Relaxed structures: P21/c HfO2(10-1) on Pmc21 ScAlN2(010) [wurtzite (10-10)]

1 cell of HfO2(10-1) on 2 of ScAlN2(010), with [010] along [001]; the film is strained by −0.9% and −4.6% in the plane and +3.6% along its normal. The learned potential PET-MAD placed the film on the substrate, for up to three pairs of terminations. DFT then relaxed up to 6 Å on each side of the interface, with the rest of the substrate held and the rest of the film rigid, and the same atoms of each slab alone.

The interface (16 Al, 20 Hf, 32 N, 40 O and 16 Sc atoms), relaxed in r2SCAN+rVV10:
124
Lattice="0 4.9339 0 -6.6435 0 0 0 0 56" pbc="T T F"
N -3.328 2.862 6.547
N -0.006 2.862 6.547
Sc -3.328 4.903 6.522
Sc -0.006 4.903 6.522
Al -4.989 2.433 7.384
Al -1.668 2.433 7.384
N -4.989 0.511 7.529
N -1.667 0.511 7.529
N -4.988 2.97 9.198
N -1.666 2.97 9.198
Al -4.988 4.844 9.318
Al -1.666 4.844 9.318
N -3.326 0.309 10.223
N -0.005 0.309 10.223
Sc -3.325 2.473 10.27
Sc -0.004 2.473 10.27
Sc -3.322 0.003 12.339
Sc 0 0.003 12.339
N -3.322 2.775 12.387
N 0 2.775 12.387
Al -4.983 2.375 13.314
Al -1.661 2.375 13.314
N -4.983 0.497 13.433
N -1.661 0.497 13.433
N -4.983 2.964 15.086
N -1.661 2.964 15.086
Al -4.983 4.842 15.204
Al -1.661 4.842 15.204
N -3.322 0.308 16.132
N 0 0.308 16.132
Sc -3.322 2.47 16.179
Sc 0 2.47 16.179
Sc -3.322 0.003 18.255
Sc 0 0.003 18.255
N -3.322 2.775 18.303
N 0 2.775 18.303
Al -4.983 2.375 19.23
Al -1.661 2.375 19.23
N -4.983 0.497 19.349
N -1.661 0.497 19.349
N -4.983 2.964 21.001
N -1.661 2.964 21.001
Al -4.983 4.842 21.12
Al -1.661 4.842 21.12
N -3.322 0.308 22.047
N 0 0.308 22.047
Sc -3.322 2.47 22.095
Sc 0 2.47 22.095
Sc -3.337 0.003 24.175
Sc -0.003 0.002 24.163
N -6.633 2.779 24.197
N -3.336 2.775 24.207
Al -1.654 2.365 25.088
Al -4.993 2.386 25.162
N -5.001 0.504 25.276
N -1.666 0.486 25.252
N -1.629 2.954 26.828
N -4.973 2.981 26.947
Al -1.648 4.846 27.044
Al -5.028 4.884 27.055
N -3.349 0.308 27.949
N -0.042 0.406 28.034
Sc -3.212 2.495 27.967
Sc -0.006 2.574 28.107
O -1.668 3.529 29.396
O -5.391 3.397 29.851
Hf -3.429 4.721 30.025
Hf -0.21 4.844 30.222
O -5.032 0.951 30.342
O -1.977 0.998 30.605
O -3.307 3.286 31.439
Hf -5.182 2.446 31.806
O -0.453 3.514 31.946
O -0.066 1.05 32.29
Hf -1.951 2.078 32.419
O -3.804 1.187 32.787
O -5 3.706 33.423
Hf -0.217 4.527 33.873
O -2.179 3.502 34.019
O -1.749 1.015 34.304
Hf -3.699 4.921 34.441
O -5.57 0.725 34.993
O -0.059 3.197 35.397
Hf -1.948 2.473 35.928
O -3.916 3.488 36.08
O -3.44 1.047 36.349
Hf -5.407 2.06 36.503
O -0.654 1.338 37.034
O -1.787 3.809 37.438
Hf -3.674 4.526 37.973
O -5.639 3.513 38.129
O -5.171 1.019 38.393
Hf -0.493 0.008 38.547
O -2.381 0.725 39.084
O -3.513 3.197 39.488
Hf -5.403 2.473 40.019
O -0.727 3.488 40.171
O -0.251 1.047 40.44
Hf -2.219 2.06 40.594
O -4.109 1.338 41.125
O -5.242 3.809 41.529
Hf -0.486 4.526 42.065
O -2.45 3.513 42.22
O -1.982 1.019 42.484
Hf -3.948 0.008 42.638
O -5.836 0.725 43.175
O -0.324 3.197 43.579
Hf -2.189 2.458 44.143
O -4.156 3.485 44.265
O -3.721 1.051 44.527
Hf -5.689 2.06 44.691
O -0.883 1.271 45.201
O -2.07 3.722 45.748
Hf -3.943 4.535 46.119
O -5.862 3.53 46.292
O -5.41 1.056 46.666
Hf -0.736 4.91 46.855
O -2.66 0.894 47.126
O -3.817 3.48 47.83
Hf -5.665 2.382 48.227
O -0.844 3.496 48.401
O -0.563 1.09 48.602
Hf -2.477 2.148 48.583
O -4.22 1.703 49.476

The strained slab of P21/c HfO2(10-1) alone (20 Hf and 40 O atoms), relaxed in r2SCAN+rVV10:
60
Lattice="0 4.9339 0 -6.6435 0 0 0 0 33.6" pbc="T T F"
O -1.678 4.157 6.611
O -5.327 3.561 7.489
Hf -3.424 4.608 7.494
O -5.053 1.031 7.684
Hf -0.239 4.845 7.856
O -2.086 0.999 8.263
O -3.232 3.366 8.964
Hf -5.159 2.443 9.229
O -0.485 3.519 9.419
O -0.034 1.062 9.793
Hf -1.953 2.064 9.964
O -3.829 1.25 10.334
O -5.013 3.735 10.883
Hf -0.207 4.524 11.396
O -2.178 3.516 11.554
O -1.742 1.014 11.819
Hf -3.709 4.922 11.938
O -5.575 0.723 12.507
O -0.064 3.195 12.911
Hf -1.954 2.471 13.441
O -3.922 3.486 13.594
O -3.445 1.045 13.862
Hf -5.413 2.058 14.017
O -0.66 1.337 14.548
O -1.792 3.807 14.952
Hf -3.68 4.524 15.487
O -5.645 3.512 15.642
O -5.176 1.017 15.906
Hf -0.499 0.006 16.061
O -2.386 0.723 16.598
O -3.519 3.195 17.002
Hf -5.408 2.471 17.532
O -0.733 3.486 17.685
O -0.256 1.045 17.953
Hf -2.224 2.058 18.108
O -4.114 1.337 18.639
O -5.247 3.807 19.043
Hf -0.491 4.524 19.578
O -2.456 3.512 19.734
O -1.987 1.017 19.997
Hf -3.953 0.006 20.152
O -5.841 0.723 20.689
O -0.33 3.195 21.093
Hf -2.194 2.456 21.657
O -4.161 3.484 21.779
O -3.727 1.049 22.04
Hf -5.694 2.058 22.205
O -0.888 1.27 22.715
O -2.076 3.72 23.262
Hf -3.949 4.533 23.632
O -5.867 3.528 23.805
O -5.416 1.055 24.179
Hf -0.742 4.908 24.369
O -2.665 0.892 24.64
O -3.822 3.478 25.343
Hf -5.67 2.38 25.741
O -0.85 3.495 25.915
O -0.569 1.088 26.116
Hf -2.482 2.147 26.096
O -4.226 1.701 26.99
